La4TeSe3At4 (Cm)

La4TeSe3At4 was modelled from LaSAt (R-3m; itself a constructed crystal) by replacing 75% of the S by Se in an ordered pattern, then replacing S by Te.

The geometry is from r2SCAN+D3(BJ) (our DFT code, 620 eV cutoff) under symmetry constraints. Values from the hybrid HSE06+D3(BJ) (our DFT code) follow a separate relaxation.

Computing times, on virtual CPUs of a shared AMD EPYC server
Method | k-points | One run
r2SCAN+D3(BJ) (our DFT code) | 5×3×5 | 2.9 min on 2 CPUs
SCAN+rVV10 (VASP) | 5×3×5 | not given
r2SCAN+D4 (our DFT code) | 5×3×5 | 2.2 min on 2 CPUs
HISS (our DFT code) | 3×2×3 | 2.1 min on 6 CPUs
HSE06+D3(BJ) (our DFT code) | 3×2×3 | 2.1 min on 4 CPUs
One run is the wall time to compute the 12-atom cell from scratch, at fixed geometry with those k-points, plus any analysis of its bands, orbitals and charges, which differs between methods. Semilocal runs correct the energies, forces and stresses of HSE06+D3(BJ) (our DFT code) for a coarse k-mesh, and a single run's time leaves them out.

Spin-orbit coupling is left out of the properties listed below, though the crystal holds Te. Spin-orbit coupling splits the 6p bands of At by 2 eV or more, so the gaps, masses and densities of states of a method without it are rough. HSE06+D3(BJ) (our DFT code): In tests on layered crystals, this functional made a layer's own lattice about 1% too small, and put the layers about 3% too close. The HSE06+D3(BJ) k-mesh is coarse, which can put its gap about 0.05 eV off.

data_La4TeSe3At4
_symmetry_space_group_name_H-M 'Cm'
_symmetry_Int_Tables_number 8
_cell_length_a 22.788
_cell_length_b 4.938
_cell_length_c 8.623
_cell_angle_alpha 90
_cell_angle_beta 97.17
_cell_angle_gamma 90
loop_
_atom_site_label
_atom_site_fract_x
_atom_site_fract_y
_atom_site_fract_z
Te1 0.2991 0 0.1022
Se1 0.7987 0 0.5994
Se2 0.6998 0 0.8979
Se3 0.2004 0 0.3997
La1 0.1598 0 0.0517
La2 0.6652 0 0.5558
La3 0.8383 0 0.9318
La4 0.3366 0 0.4582
At1 0.0736 0 0.6879
At2 0.5727 0 0.1941
At3 0.9263 0 0.3153
At4 0.4295 0 0.806

Band gap (eV): r2SCAN+D3(BJ) gives 2.30, HSE06+D3(BJ) gives 2.71
Formation energy (eV/atom): r2SCAN+D3(BJ) gives −2.000, HSE06+D3(BJ) gives −1.963
Volume per atom (Å³): r2SCAN+D3(BJ) gives 40.11, HSE06+D3(BJ) gives 37.61
Bulk modulus (GPa): HSE06+D3(BJ) gives 28

In r2SCAN+D3(BJ) the gap is indirect; the valence edge is mainly At p, Se p and Te p; the conduction edge is mainly La d and La f.

At 0 K, r2SCAN+D3(BJ) finds no imaginary vibration at the zone centre.